Relaxed structures from a DFT study of a Si dangling bond (backed by two Si and one O) near the interface of HfO2/SiO2 on Si(001)

They can include metastable forms and reference structures, such as a clean host or a free molecule. Learned potentials proposed many of the starting structures, and made any amorphous part.

A reaction's end (H6Hf33NO130Si122, net moment 1 μB), relaxed in r2SCAN:
292
Lattice="10.8885 0 0 0 10.8885 0 1.0762 -0.3654 37.9438" pbc="T T T"
O 2.861 2.732 0.136
O 8.324 8.115 0.187
Si 9.47 9.269 0.244
Si 4.042 3.856 0.271
Si 1.598 1.735 0.406
Si 2.013 7.05 0.359
Si 4.112 9.39 0.404
Si 7.207 6.972 0.48
Si 7.52 1.799 0.552
Si 9.191 3.581 0.59
Si 0.251 8.15 1.526
Si 2.835 0.054 1.601
Si 5.684 2.783 1.638
Si 8.495 0.022 1.699
Si 3.039 5.466 1.705
Si 5.642 8.198 1.729
Si 0.11 2.769 1.843
Si 8.316 5.387 1.783
Si 4.281 1.381 2.963
Si 9.793 6.798 2.983
Si 1.538 9.533 2.986
Si 7.044 9.577 3.032
Si 6.935 4.106 3.146
Si 1.571 4.163 3.058
Si 4.351 6.807 3.115
Si 9.792 1.298 3.182
Si 5.639 0.031 4.372
Si 2.939 2.743 4.364
Si 8.357 2.709 4.43
Si 0.223 5.494 4.428
Si 2.921 8.192 4.375
Si 8.413 8.171 4.356
Si 5.654 5.471 4.522
Si 0.266 10.84 4.482
Si 1.615 1.377 5.778
Si 6.989 1.367 5.774
Si 4.26 4.086 5.793
Si 9.741 4.095 5.765
Si 7.067 6.841 5.794
Si 1.576 6.85 5.774
Si 4.294 9.547 5.753
Si 9.743 9.503 5.786
Si 8.371 0.001 7.108
Si 0.222 2.733 7.124
Si 5.646 2.736 7.132
Si 2.917 5.476 7.127
Si 5.67 8.195 7.129
Si 2.96 0.023 7.15
Si 8.401 5.454 7.154
Si 0.214 8.165 7.157
Si 4.322 1.386 8.517
Si 9.725 1.367 8.472
Si 1.567 4.12 8.488
Si 7.008 4.089 8.495
Si 4.302 6.814 8.485
Si 9.753 6.811 8.531
Si 1.578 9.537 8.494
Si 7.036 9.55 8.5
Si 11.065 -0.013 9.829
Si 2.96 2.789 9.832
Si 2.959 8.185 9.85
Si 5.703 0.033 9.863
Si 8.361 2.716 9.851
Si 11.105 5.449 9.886
Si 5.654 5.452 9.859
Si 8.375 8.175 9.875
Si 1.569 1.39 11.079
Si 9.694 4.093 11.206
Si 1.593 6.829 11.217
Si 6.997 6.816 11.227
Si 4.362 9.542 11.191
Si 7.036 1.369 11.283
Si 4.317 4.112 11.271
Si 9.715 9.535 11.262
Si 2.975 0.088 12.399
Si 11.078 2.674 12.449
Si 2.971 5.527 12.609
Si 8.344 5.46 12.593
Si 5.691 8.194 12.627
Si 11.119 8.179 12.584
Si 8.339 -0.036 12.684
Si 5.681 2.739 12.654
Si 1.544 4.068 13.744
Si 1.676 9.616 13.753
Si 4.289 1.316 13.924
Si 9.796 1.32 13.916
Si 9.745 6.823 13.944
Si 7.005 4.12 14.048
Si 4.265 6.931 14.043
Si 7.015 9.493 14.152
Si 2.647 2.526 15.067
Si 10.92 5.181 15.1
Si 0.572 0.202 15.168
Si 8.711 2.931 15.182
Si 3.292 8.782 15.219
Si 5.107 10.409 15.237
Si 5.855 5.79 15.322
Si 8.256 7.863 15.46
O 1.577 1.412 15.611
O 9.816 4.067 15.647
O 7.064 6.793 15.783
O 3.103 3.324 16.408
O 8.21 2.139 16.524
H 5.376 -0.052 16.644
O 11.227 10.276 16.579
O 5.098 5.484 16.74
O 2.521 8.665 16.704
O 8.934 8.125 16.943
Si 1.309 9.388 17.543
O 6.49 3.575 17.76
Si 2.611 3.387 17.95
O 10.114 5.948 17.924
Si 7.874 2.752 17.988
O 1.092 3.995 18.056
Si 5.33 4.644 18.097
Si 9.819 7.526 18.179
O 11.248 8.285 18.241
O 9.231 3.535 18.449
H 5.468 8.167 18.48
O 2.703 1.908 18.569
O 3.845 4.223 18.629
Si 10.525 4.528 18.623
O 2.032 10.267 18.701
O 7.436 1.626 19.026
H 4.136 8.942 19.03
O 5.98 5.527 19.287
H 4.353 7.346 19.342
N 4.835 8.238 19.271
Si 2.101 0.778 19.54
O 9.02 7.727 19.599
O 0.598 1.29 19.89
O 6.689 10.179 19.99
O 10.719 4.778 20.194
Si 7.551 0.628 20.283
O 9.149 0.325 20.41
Si 6.379 5.172 20.825
O 2.967 0.581 20.877
Si 10.412 1.067 21.056
O 7.829 4.533 21.096
Si 9.17 8.003 21.202
Hf 5.92 8.82 21.202
O 5.268 4.136 21.429
O 6.323 6.649 21.508
O 10.336 8.967 21.582
O 7.117 1.276 21.685
O 3.276 5.781 21.664
Hf 9.727 4.495 21.827
O 10.06 2.451 21.899
O 4.141 8.256 22.041
O 7.798 8.558 21.968
O 9.307 6.597 22.063
O 2.833 3.152 22.162
Si 3.88 4.365 22.196
O 1.543 7.701 22.151
O 11.04 0.293 22.333
Si 2.994 7.177 22.426
O 5.325 10.341 22.544
Hf 3.162 1.024 22.81
O 11.3 4.839 23.14
Hf 0.668 9.24 23.126
Hf 7.552 6.654 23.311
O 2.544 9.971 23.309
Hf 6.553 0.856 23.532
O 4.893 1.994 23.594
O 1.592 1.816 23.742
O 6.466 5.014 23.818
O 3.831 4.602 23.851
O 8.858 4.868 23.931
Hf 10.432 1.545 23.961
O 8.413 1.989 24.02
O 3.311 7.173 24.09
O 5.871 7.601 24.082
Hf 4.447 9.186 24.098
Hf 1.838 3.829 24.177
Hf 10.415 6.036 24.734
O 11.446 7.828 24.659
O 10.62 10.6 24.728
O 8.708 7.45 24.778
O 6.23 10.135 24.862
O 3.724 0.349 25.047
Hf 7.506 3.61 25.006
Hf 5.034 5.916 25
O 10.991 3.081 25.257
O 6.572 1.664 25.544
O 1.359 5.479 25.48
Hf 4.536 2.207 25.73
O 2.709 3.018 25.905
O 5.587 4.01 25.93
Hf 2.146 7.315 26.011
O 3.701 8.778 26.012
O 6.691 6.264 26.34
O 3.75 6.018 26.521
O 8.594 9.763 26.519
O 9.764 5.991 26.605
Hf 6.81 -0.247 26.737
O 1.447 0.774 26.837
Hf 8.285 7.581 26.777
Hf 10.513 10.418 26.784
O 7.988 3.749 26.905
O 1.268 9.117 26.865
Hf 3.014 10.471 26.888
O 9.919 1.451 27.027
Hf 0.932 2.715 27.156
O 4.684 0.88 27.351
O 6.476 8.819 27.55
Hf 6.502 4.906 27.899
O 9.965 7.937 28.016
O 1.939 6.903 28.078
O 7.259 1.12 28.184
O 10.379 3.909 28.2
O 2.23 3.79 28.324
Hf 8.867 2.486 28.371
O 4.897 3.654 28.45
Hf 3.37 5.471 28.497
O 8.014 6.164 28.559
Hf 9.944 5.851 28.747
O 5.217 6.382 28.856
O 2.766 9.719 28.853
O 10.609 10.331 28.869
Hf 0.825 8.509 28.97
Hf 5.59 1.862 29.202
O 0.918 1.862 29.345
O 7.291 3.457 29.403
Hf 5.755 8.328 29.382
O 5.397 10.485 29.667
O 3.717 1.502 29.897
O 11.056 6.936 30.112
Hf 2.349 2.965 30.201
O 9.269 1.873 30.269
O 2.898 5.107 30.386
O 7.372 8.211 30.362
Hf 3.587 10.358 30.514
Hf 10.89 0.486 30.579
O 9.529 4.657 30.741
O 4.391 8.466 30.883
O 0.923 9.359 30.878
O 5.844 2.492 31.237
Hf 7.92 3.237 31.39
O 1.935 0.855 31.605
O 1.047 3.682 31.656
Si 7.703 8.403 31.932
Si 10.569 4.499 31.958
O 3.495 3.374 32.073
O 7.064 4.92 32.073
Hf 11.157 7.863 32.128
O 9.164 7.841 32.195
O 9.875 0.085 32.273
O 2.386 7.206 32.255
O 7.454 9.948 32.314
Si 4.824 2.59 32.511
Hf 2.506 5.178 32.459
O 7.805 1.704 32.629
O 11.227 5.811 32.62
O 6.494 7.584 32.748
O 3.199 9.832 32.697
Si 8.403 0.242 32.919
O 4.251 1.11 32.89
O 4.717 5.939 32.943
Hf 4.048 7.949 32.948
Si 2.737 0.47 32.991
O 9.753 3.589 33.066
Si 6.367 5.933 33.087
O 5.436 3.308 33.844
O 11.19 8.714 33.922
O 1.917 0.773 34.315
O 2.428 5.196 34.423
O 8.259 0.063 34.545
O 7.179 5.833 34.502
Si 9.975 3.437 34.724
O 3.408 7.617 34.811
O 11.5 2.88 35.069
O 9.251 7.464 35.237
O 3.48 2.535 35.329
O 8.78 2.51 35.258
O 9.631 4.911 35.28
Si 1.948 1.953 35.437
Si 5.107 2.792 35.37
Si 2.435 6.454 35.435
Si 10.749 8.136 35.352
O 6.192 1.564 35.523
Si 8.478 6.058 35.465
Si 7.806 1.239 35.554
O 11.817 6.981 35.731
O 5.436 3.803 36.611
O 10.8 9.224 36.592
O 1.857 1.268 36.906
O 2.867 5.889 36.901
O 7.858 5.995 36.968
O 8.154 0.778 37.056
H 5.838 9.598 37.138
H 10.758 3.642 37.208
O 4.106 7.889 37.872

A reaction's end (H6Hf33NO130Si122, net moment 1 μB), relaxed in r2SCAN:
292
Lattice="10.8885 0 0 0 10.8885 0 1.0762 -0.3654 37.9438" pbc="T T T"
O 2.841 2.76 0.122
O 8.301 8.146 0.173
Si 9.449 9.297 0.242
Si 4.022 3.882 0.27
Si 1.579 1.763 0.4
Si 1.988 7.076 0.358
Si 4.081 9.42 0.393
Si 7.497 1.829 0.549
Si 7.187 7.002 0.474
Si 9.163 3.614 0.58
Si 0.225 8.175 1.524
Si 2.808 0.082 1.597
Si 5.659 2.809 1.636
Si 8.47 0.051 1.691
Si 3.016 5.493 1.7
Si 5.614 8.228 1.713
Si 0.084 2.802 1.825
Si 8.29 5.417 1.778
Si 4.25 1.409 2.959
Si 1.542 4.192 3.046
Si 9.764 6.827 2.98
Si 1.508 9.563 2.982
Si 7.013 9.606 3.02
Si 6.907 4.137 3.141
Si 4.326 6.84 3.104
Si 9.764 1.335 3.165
Si 8.379 8.201 4.348
Si 5.608 0.057 4.363
Si 8.331 2.739 4.419
Si 2.902 2.772 4.356
Si 0.195 5.52 4.419
Si 2.894 8.22 4.366
Si 0.229 -0.01 4.467
Si 5.623 5.503 4.513
Si 4.262 9.575 5.746
Si 1.574 1.41 5.769
Si 6.959 1.396 5.758
Si 4.224 4.118 5.778
Si 9.712 4.126 5.756
Si 1.548 6.875 5.761
Si 7.031 6.874 5.787
Si 9.703 9.545 5.768
Si 8.323 0.028 7.104
Si 2.919 0.053 7.133
Si 5.613 2.766 7.107
Si 11.072 2.763 7.124
Si 2.885 5.5 7.122
Si 8.371 5.487 7.139
Si 5.633 8.223 7.13
Si 11.072 8.208 7.119
Si 4.283 1.417 8.485
Si 9.677 1.393 8.465
Si 1.534 4.15 8.488
Si 6.971 4.119 8.468
Si 4.264 6.838 8.485
Si 9.718 6.874 8.489
Si 1.545 9.557 8.475
Si 6.983 9.586 8.509
Si 11.023 -0.003 9.801
Si 8.293 2.739 9.835
Si 2.944 2.809 9.82
Si 5.631 5.477 9.847
Si 11.071 5.53 9.838
Si 5.62 0.062 9.863
Si 2.92 8.213 9.851
Si 8.345 8.213 9.863
Si 1.557 1.372 11.029
Si 9.636 4.178 11.103
Si 6.971 6.85 11.213
Si 1.553 6.872 11.227
Si 4.299 9.562 11.223
Si 6.946 1.398 11.278
Si 4.305 4.135 11.263
Si 9.685 9.565 11.261
Si 11.067 2.765 12.246
Si 2.867 0.06 12.459
Si 8.268 -0.007 12.645
Si 8.301 5.478 12.568
Si 2.966 5.557 12.584
Si 5.682 8.224 12.634
Si 11.063 8.203 12.617
Si 5.61 2.752 12.705
Si 9.655 1.576 13.602
Si 1.512 4.058 13.609
Si 9.689 6.817 13.938
Si 1.569 9.614 13.889
Si 4.176 1.304 13.957
Si 4.257 6.954 14.042
Si 6.986 4.157 14.06
Si 7.005 9.522 14.184
Si 2.441 2.479 15.024
Si 10.99 5.216 15.006
Si 8.764 3.031 15.159
Si 5.841 5.807 15.347
Si 3.291 8.758 15.283
Si 5.07 10.423 15.255
Si 0.472 0.052 15.469
H 9.875 0.075 15.464
O 1.196 1.518 15.498
Si 8.246 7.854 15.498
O 9.899 4.124 15.655
O 7.031 6.817 15.861
N 1.286 5.97 15.979
H 2.162 5.49 16.13
O 2.934 3.241 16.381
O 8.286 2.171 16.473
H 5.346 -0.016 16.652
O 5.07 5.376 16.728
H 1.104 6.602 16.74
O 2.709 8.55 16.844
O 9.028 8.092 16.949
O 0.747 10.339 16.957
O 6.53 3.524 17.791
Si 1.557 9.232 17.781
Si 7.908 2.684 17.964
Si 2.588 3.22 17.961
O 10.079 5.87 17.976
Si 5.326 4.56 18.097
O 1.093 3.852 18.18
Si 9.871 7.465 18.203
O 11.369 8.107 18.262
O 2.696 1.7 18.497
O 9.248 3.441 18.513
O 3.866 4.023 18.599
Si 10.53 4.452 18.662
O 7.467 1.488 18.937
O 2.221 10.006 19.039
O 5.936 5.472 19.29
Si 2.191 0.646 19.612
O 9.077 7.729 19.618
O 0.665 1.133 19.921
O 6.698 10.074 19.98
Si 7.562 0.552 20.243
O 10.725 4.762 20.227
O 9.161 0.269 20.419
Si 6.392 5.161 20.814
O 3.079 0.668 20.948
Si 10.437 1.004 21.056
O 7.842 4.522 21.105
Si 9.242 7.983 21.217
Hf 6.026 8.807 21.31
O 5.297 4.14 21.474
O 6.393 6.655 21.478
O 7.109 1.219 21.637
O 10.403 8.956 21.582
O 3.291 5.771 21.674
Hf 9.736 4.451 21.838
O 10.09 2.411 21.869
O 4.171 8.252 21.89
O 7.89 8.557 22.029
O 9.357 6.577 22.075
O 2.853 3.171 22.227
Si 3.908 4.38 22.23
O 1.576 7.701 22.16
O 11.047 0.27 22.369
Si 3.043 7.199 22.378
O 5.446 10.28 22.583
Hf 3.183 1.066 22.867
Hf 0.719 9.238 23.135
O 11.306 4.82 23.155
Hf 7.607 6.64 23.311
O 2.607 9.967 23.302
Hf 6.609 0.871 23.533
O 4.946 1.993 23.605
O 1.591 1.826 23.76
O 6.489 5.027 23.826
O 3.859 4.629 23.881
O 8.878 4.874 23.949
Hf 10.451 1.546 23.968
O 8.428 2.01 23.989
O 5.91 7.632 24.023
O 3.374 7.226 24.053
Hf 4.47 9.205 24.12
Hf 1.859 3.845 24.194
Hf 10.445 6.044 24.735
O 11.477 7.84 24.667
O 10.646 10.612 24.75
O 8.74 7.457 24.778
O 6.234 10.173 24.9
Hf 7.525 3.625 25.016
Hf 5.067 5.952 24.993
O 3.734 0.374 25.054
O 11.008 3.091 25.274
O 1.396 5.499 25.476
O 6.616 1.69 25.556
Hf 4.576 2.228 25.749
O 2.74 3.019 25.911
O 5.615 4.037 25.938
Hf 2.177 7.335 26.014
O 3.737 8.796 26.024
O 6.712 6.298 26.333
O 3.78 6.045 26.512
O 8.615 9.778 26.523
O 9.799 6.009 26.608
Hf 6.835 -0.227 26.764
Hf 8.314 7.601 26.779
Hf 10.533 10.429 26.799
O 1.467 0.787 26.852
O 8.015 3.778 26.91
O 1.3 9.135 26.869
Hf 3.035 10.492 26.901
O 9.933 1.462 27.04
Hf 0.95 2.726 27.166
O 4.713 0.896 27.355
O 6.502 8.836 27.561
Hf 6.524 4.931 27.896
O 9.995 7.964 28.011
O 1.963 6.92 28.073
O 7.28 1.147 28.202
O 10.403 3.93 28.206
O 2.252 3.806 28.322
Hf 8.889 2.512 28.382
O 4.919 3.673 28.442
Hf 3.392 5.484 28.494
O 8.039 6.192 28.548
Hf 9.969 5.871 28.749
O 5.238 6.399 28.854
O 2.789 9.739 28.861
O 10.631 10.347 28.881
Hf 0.852 8.528 28.978
Hf 5.61 1.89 29.213
O 0.932 1.882 29.346
O 7.308 3.487 29.406
Hf 5.769 8.345 29.388
O 5.419 10.508 29.672
O 3.734 1.526 29.894
O 11.08 6.956 30.111
Hf 2.361 2.986 30.203
O 9.29 1.902 30.277
O 2.915 5.129 30.38
O 7.385 8.222 30.364
Hf 3.61 10.382 30.521
Hf 10.907 0.507 30.588
O 9.542 4.69 30.733
O 4.405 8.489 30.886
O 0.938 9.38 30.885
O 5.854 2.524 31.239
Hf 7.935 3.266 31.396
O 1.949 0.88 31.602
O 1.056 3.71 31.65
Si 7.714 8.42 31.934
Si 10.579 4.527 31.953
O 3.501 3.397 32.07
O 7.071 4.948 32.067
Hf 11.168 7.889 32.136
O 9.175 7.858 32.193
O 9.883 0.106 32.275
O 2.396 7.232 32.254
O 7.464 9.968 32.308
Si 4.832 2.619 32.512
Hf 2.517 5.205 32.458
O 7.81 1.723 32.62
O 11.237 5.836 32.62
O 6.5 7.608 32.749
O 3.212 9.858 32.697
Si 8.409 0.263 32.917
O 4.262 1.135 32.884
O 4.721 5.962 32.937
Si 2.747 0.495 32.991
Hf 4.056 7.973 32.955
O 9.752 3.616 33.053
Si 6.371 5.955 33.084
O 5.438 3.34 33.843
O 11.19 8.745 33.922
O 1.918 0.798 34.307
O 2.432 5.22 34.418
O 8.255 0.086 34.541
O 7.178 5.852 34.498
Si 9.97 3.461 34.716
O 3.409 7.637 34.81
O 11.496 2.905 35.053
O 8.772 2.535 35.241
O 9.247 7.489 35.227
O 3.475 2.562 35.316
O 9.629 4.937 35.267
Si 1.943 1.979 35.43
Si 5.102 2.82 35.369
Si 2.431 6.476 35.434
Si 10.743 8.163 35.351
Si 7.798 1.265 35.547
O 6.184 1.589 35.511
Si 8.476 6.082 35.461
O 11.812 7.005 35.718
O 5.427 3.829 36.609
O 10.792 9.249 36.589
O 1.845 1.293 36.894
O 2.852 5.909 36.9
O 8.141 0.809 37.048
O 7.852 6.016 36.959
H 5.802 9.63 37.125
H 10.719 3.673 37.193
O 4.073 7.92 37.862

A reaction's end (H6Hf33NO130Si122, net moment 1 μB), relaxed in r2SCAN:
292
Lattice="10.8885 0 0 0 10.8885 0 1.0762 -0.3654 37.9438" pbc="T T T"
O 2.856 2.734 0.14
O 8.318 8.117 0.194
Si 4.037 3.858 0.282
Si 9.464 9.27 0.258
Si 1.594 1.737 0.413
Si 2.006 7.049 0.369
Si 4.104 9.391 0.414
Si 7.202 6.973 0.491
Si 7.514 1.801 0.561
Si 9.184 3.583 0.6
Si 0.244 8.148 1.538
Si 2.827 0.055 1.611
Si 5.677 2.782 1.648
Si 8.486 0.022 1.709
Si 3.031 5.466 1.716
Si 5.634 8.198 1.739
Si 8.308 5.387 1.794
Si 0.103 2.768 1.85
Si 4.272 1.381 2.974
Si 9.784 6.798 2.995
Si 1.53 9.533 2.996
Si 7.035 9.577 3.043
Si 1.562 4.162 3.068
Si 4.343 6.807 3.127
Si 9.784 1.298 3.191
Si 6.927 4.105 3.157
Si 5.629 0.03 4.383
Si 2.928 2.742 4.376
Si 8.348 2.707 4.44
Si 0.213 5.493 4.44
Si 2.911 8.192 4.386
Si 8.403 8.17 4.368
Si 5.644 5.469 4.534
Si 0.256 10.84 4.492
Si 1.605 1.376 5.789
Si 6.98 1.365 5.785
Si 4.248 4.085 5.804
Si 9.73 4.093 5.776
Si 1.566 6.849 5.784
Si 7.056 6.84 5.806
Si 4.283 9.546 5.765
Si 9.733 9.502 5.797
Si 8.359 -0.002 7.12
Si 0.21 2.731 7.135
Si 5.634 2.733 7.142
Si 2.906 5.476 7.139
Si 5.659 8.193 7.141
Si 2.949 0.021 7.162
Si 8.389 5.451 7.167
Si 11.091 8.163 7.167
Si 4.312 1.382 8.528
Si 9.712 1.366 8.483
Si 1.555 4.12 8.498
Si 6.991 4.088 8.507
Si 4.289 6.814 8.499
Si 9.74 6.809 8.542
Si 1.567 9.533 8.505
Si 7.025 9.546 8.513
Si 11.051 -0.018 9.838
Si 2.951 2.789 9.839
Si 5.69 0.026 9.877
Si 8.342 2.713 9.861
Si 5.637 5.449 9.875
Si 11.093 5.449 9.896
Si 2.947 8.185 9.867
Si 8.359 8.168 9.889
Si 1.563 1.385 11.078
Si 9.673 4.096 11.209
Si 1.582 6.825 11.232
Si 6.979 6.811 11.247
Si 4.351 9.539 11.213
Si 7.018 1.365 11.296
Si 4.3 4.111 11.288
Si 9.7 9.53 11.271
Si 2.968 0.097 12.414
Si 11.061 2.67 12.431
Si 2.953 5.523 12.635
Si 8.325 5.452 12.613
Si 11.109 8.179 12.593
Si 8.322 -0.045 12.693
Si 5.66 2.732 12.667
Si 5.675 8.185 12.656
Si 1.518 4.046 13.742
Si 1.667 9.62 13.754
Si 9.793 1.317 13.896
Si 4.266 1.328 13.954
Si 9.722 6.836 13.953
Si 6.985 4.101 14.067
Si 4.251 6.921 14.084
Si 6.996 9.494 14.174
Si 2.621 2.538 15.11
Si 10.872 5.16 15.072
Si 0.557 0.205 15.162
Si 8.7 2.9 15.179
Si 3.277 8.801 15.234
Si 5.094 10.422 15.26
Si 5.852 5.768 15.361
Si 8.238 7.867 15.483
O 1.57 1.398 15.633
O 9.767 4.068 15.652
O 7.067 6.773 15.786
O 3.053 3.416 16.394
O 8.264 2.057 16.514
O 11.162 10.251 16.545
H 5.368 -0.041 16.663
O 2.48 8.68 16.703
O 5.137 5.446 16.801
H 1.629 5.891 16.995
O 8.915 8.127 16.968
H 3.25 6.03 17.248
Si 1.274 9.426 17.538
N 2.388 5.66 17.639
O 6.439 3.418 17.664
Si 2.534 3.644 17.937
O 10.074 5.937 17.94
Si 7.823 2.641 17.958
O 0.844 3.782 18.031
Si 5.385 4.54 18.13
Si 9.804 7.522 18.194
O 11.244 8.28 18.238
O 2.602 2.081 18.53
O 9.055 3.544 18.508
H 2.203 6.164 18.503
Si 10.395 4.469 18.618
O 1.96 10.382 18.639
O 3.965 4.088 18.728
O 7.406 1.48 18.974
O 6.159 5.389 19.274
Si 2.053 0.912 19.453
O 9.036 7.726 19.635
O 11.418 1.323 19.876
O 6.674 10.054 20.008
O 10.665 4.767 20.18
Si 7.52 0.541 20.271
O 9.118 0.277 20.463
O 2.918 0.687 20.813
Si 6.431 5.14 20.845
Si 10.394 1.049 21.06
O 7.851 4.505 21.238
Si 9.223 7.992 21.23
Hf 6.008 8.788 21.343
O 5.287 4.153 21.461
O 6.39 6.646 21.475
O 3.256 5.774 21.649
O 10.38 8.975 21.582
O 7.057 1.225 21.65
O 4.14 8.237 21.828
O 10.051 2.429 21.923
Hf 9.765 4.474 21.851
O 9.364 6.59 22.093
O 1.552 7.705 22.146
O 7.879 8.552 22.06
O 2.838 3.175 22.176
Si 3.888 4.386 22.195
O 11.066 0.295 22.332
Si 3.021 7.203 22.363
O 5.393 10.284 22.585
Hf 3.144 1.059 22.728
Hf 0.707 9.251 23.121
O 11.325 4.84 23.156
Hf 7.603 6.63 23.317
O 2.604 9.981 23.26
Hf 6.576 0.859 23.539
O 4.889 1.957 23.582
O 1.609 1.82 23.737
O 6.483 5.02 23.832
O 3.845 4.628 23.851
Hf 10.45 1.547 23.963
O 8.418 1.977 24.014
O 8.884 4.869 23.971
O 3.357 7.237 24.036
O 5.888 7.631 23.999
Hf 4.437 9.225 24.145
Hf 1.862 3.833 24.186
Hf 10.442 6.05 24.741
O 11.476 7.845 24.661
O 10.655 10.607 24.734
O 8.729 7.453 24.787
O 6.233 10.153 24.897
Hf 7.514 3.612 25.012
Hf 5.053 5.946 24.983
O 3.732 0.321 25.085
O 11.012 3.078 25.261
O 6.581 1.681 25.544
O 1.386 5.491 25.482
Hf 4.544 2.201 25.719
O 2.725 3.021 25.91
O 5.593 4.02 25.932
Hf 2.164 7.325 26.018
O 3.727 8.773 26.045
O 6.695 6.296 26.328
O 3.767 6.032 26.506
O 8.615 9.778 26.521
O 9.798 6.012 26.615
Hf 6.834 -0.234 26.759
Hf 8.305 7.595 26.784
Hf 10.534 10.431 26.792
O 1.466 0.784 26.86
O 8.001 3.769 26.906
O 1.289 9.128 26.877
Hf 3.03 10.48 26.92
O 9.93 1.462 27.036
Hf 0.944 2.723 27.165
O 4.696 0.91 27.365
O 6.504 8.834 27.565
Hf 6.51 4.926 27.888
O 9.976 7.956 28.029
O 1.951 6.913 28.076
O 7.271 1.144 28.192
O 10.392 3.924 28.205
O 2.243 3.8 28.325
Hf 8.88 2.506 28.38
O 4.907 3.686 28.461
Hf 3.385 5.479 28.495
O 8.025 6.181 28.547
Hf 9.957 5.865 28.755
O 5.227 6.403 28.849
O 2.777 9.725 28.883
O 10.626 10.344 28.875
Hf 0.837 8.52 28.984
Hf 5.599 1.891 29.203
O 0.925 1.878 29.352
O 7.3 3.479 29.404
Hf 5.768 8.339 29.393
O 5.415 10.498 29.667
O 3.73 1.519 29.902
O 11.072 6.943 30.119
Hf 2.357 2.98 30.205
O 9.278 1.89 30.275
O 2.908 5.123 30.383
O 7.382 8.208 30.374
Hf 3.614 10.376 30.531
Hf 10.899 0.499 30.588
O 9.536 4.674 30.744
O 4.413 8.484 30.899
O 0.913 9.371 30.892
O 5.85 2.513 31.241
Hf 7.926 3.254 31.395
O 1.942 0.867 31.608
O 1.054 3.699 31.657
Si 7.71 8.411 31.943
Si 10.575 4.513 31.962
O 3.501 3.39 32.075
O 7.071 4.936 32.079
Hf 11.162 7.876 32.144
O 9.171 7.849 32.207
O 9.88 0.103 32.28
O 2.394 7.222 32.261
O 7.461 9.96 32.313
Si 4.83 2.606 32.515
Hf 2.513 5.194 32.461
O 7.806 1.716 32.63
O 11.234 5.824 32.627
O 3.205 9.845 32.705
O 6.501 7.598 32.764
Si 8.406 0.256 32.922
O 4.256 1.123 32.884
O 4.722 5.952 32.947
Si 2.741 0.483 32.996
Hf 4.054 7.961 32.962
O 9.758 3.601 33.067
Si 6.372 5.945 33.096
O 5.438 3.32 33.85
O 11.191 8.727 33.935
O 1.919 0.785 34.318
O 2.434 5.206 34.424
O 8.258 0.074 34.547
O 7.18 5.839 34.511
Si 9.977 3.446 34.728
O 3.411 7.625 34.821
O 11.502 2.89 35.072
O 9.251 7.472 35.245
O 3.481 2.544 35.332
O 8.781 2.519 35.258
O 9.633 4.92 35.284
Si 1.949 1.963 35.444
Si 5.108 2.802 35.377
Si 2.437 6.46 35.443
Si 10.748 8.143 35.364
O 6.193 1.574 35.525
Si 8.479 6.065 35.475
Si 7.806 1.248 35.559
O 11.817 6.986 35.734
O 5.434 3.809 36.621
O 10.8 9.227 36.606
O 1.856 1.274 36.909
O 2.864 5.891 36.908
O 7.858 5.997 36.976
O 8.154 0.787 37.059
H 5.83 9.598 37.149
H 10.747 3.642 37.216
O 4.098 7.89 37.881
